Relaxed surfaces of Ni3CoPt2 (C2/m)

Miller indices refer to the conventional cell with roughly a = 13.6 Å, b = 2.6 Å, c = 4.4 Å, beta = 109.8°. A slab's termination, or an adsorbate's site, needn't be the most stable one. Unless it was free, the lattice is the bulk crystal's, which may come from another functional.

A (100) slab (2 Co, 6 Ni and 4 Pt atoms, net moment 10.3 μB), relaxed in r2SCAN:
12
Lattice="2.6487 0 0 0 4.4314 0 0 0 24.7518" pbc="T T F"
Pt 1.324 3.76 7.1
Ni 0 1.545 7.182
Co 0 0.073 9.165
Ni 1.324 2.309 9.193
Pt 1.324 0.814 11.231
Ni 0 3.05 11.265
Pt 0 1.642 13.521
Ni 1.324 3.837 13.487
Ni 0 0.147 15.559
Co 1.324 2.383 15.587
Ni 1.324 0.911 17.569
Pt 0 3.127 17.652

A (100) slab with O added as an adsorbate (8 Co, 24 Ni, 1 O and 16 Pt atoms, net moment 41.3 μB), relaxed in r2SCAN with the first 24 atoms held:
49
Lattice="5.2973 4.4314 0 -5.2973 4.4314 0 0 0 24.7518" pbc="T T F"
Pt -3.973 3.76 5.85
Pt -1.324 3.76 5.85
Pt 1.324 3.76 5.85
Pt 3.973 3.76 5.85
Ni 0 1.545 5.932
Ni -2.649 5.976 5.932
Ni 0 5.976 5.932
Ni 2.649 5.976 5.932
Co 0 0.073 7.915
Ni -1.324 2.309 7.943
Ni 1.324 2.309 7.943
Co -2.649 4.504 7.915
Co 0 4.504 7.915
Co 2.649 4.504 7.915
Ni -1.324 6.74 7.943
Ni 1.324 6.74 7.943
Ni -2.649 3.05 10.015
Ni 0 3.05 10.015
Ni 2.649 3.05 10.015
Pt -3.973 5.245 9.981
Pt -1.324 5.245 9.981
Pt 1.324 5.245 9.981
Pt 3.973 5.245 9.981
Ni 0 7.481 10.015
Ni -3.972 3.837 12.24
Ni -1.322 3.838 12.247
Ni 1.322 3.838 12.247
Ni 3.972 3.837 12.24
Pt 0 1.643 12.273
Pt -2.651 6.074 12.27
Pt 0 6.074 12.251
Pt 2.651 6.074 12.27
Ni 0 0.144 14.307
Co -1.326 2.373 14.347
Co 1.326 2.373 14.347
Ni -2.675 4.588 14.318
Ni 0 4.567 14.301
Ni 2.675 4.588 14.318
Co -1.309 6.819 14.318
Co 1.309 6.819 14.318
Ni -1.33 5.323 16.28
Ni 1.33 5.323 16.28
Pt -2.677 3.122 16.386
Pt 2.677 3.122 16.386
Pt 0 3.18 16.434
Ni -3.947 5.317 16.413
Ni 3.947 5.317 16.413
Pt 0 7.485 16.392
O 0 1.449 17.546

A (100) slab with O added as an adsorbate (8 Co, 24 Ni, 1 O and 16 Pt atoms, net moment 41.4 μB), relaxed in r2SCAN with the first 24 atoms held:
49
Lattice="5.2973 4.4314 0 -5.2973 4.4314 0 0 0 24.7518" pbc="T T F"
Pt -3.973 3.76 5.85
Pt -1.324 3.76 5.85
Pt 1.324 3.76 5.85
Pt 3.973 3.76 5.85
Ni 0 1.545 5.932
Ni -2.649 5.976 5.932
Ni 0 5.976 5.932
Ni 2.649 5.976 5.932
Co 0 0.073 7.915
Ni -1.324 2.309 7.943
Ni 1.324 2.309 7.943
Co -2.649 4.504 7.915
Co 0 4.504 7.915
Co 2.649 4.504 7.915
Ni -1.324 6.74 7.943
Ni 1.324 6.74 7.943
Ni -2.649 3.05 10.015
Ni 0 3.05 10.015
Ni 2.649 3.05 10.015
Pt -3.973 5.245 9.981
Pt -1.324 5.245 9.981
Pt 1.324 5.245 9.981
Pt 3.973 5.245 9.981
Ni 0 7.481 10.015
Ni -3.97 3.833 12.228
Ni -1.33 3.834 12.24
Ni 1.33 3.834 12.24
Ni 3.97 3.833 12.228
Pt 0 1.646 12.262
Pt -2.647 6.072 12.276
Pt 0 6.063 12.26
Pt 2.647 6.072 12.276
Ni 0 0.123 14.275
Co -1.323 2.346 14.342
Co 1.323 2.346 14.342
Ni -2.674 4.584 14.32
Ni 0 4.561 14.286
Ni 2.674 4.584 14.32
Co -1.295 6.835 14.334
Co 1.295 6.835 14.334
Ni -1.316 5.334 16.287
Ni 1.316 5.334 16.287
Pt -2.634 3.114 16.382
Pt 2.634 3.114 16.382
Pt 0 3.165 16.366
Ni -3.911 5.352 16.407
Ni 3.911 5.352 16.407
Pt 0 7.473 16.479
O 0 0.395 17.499
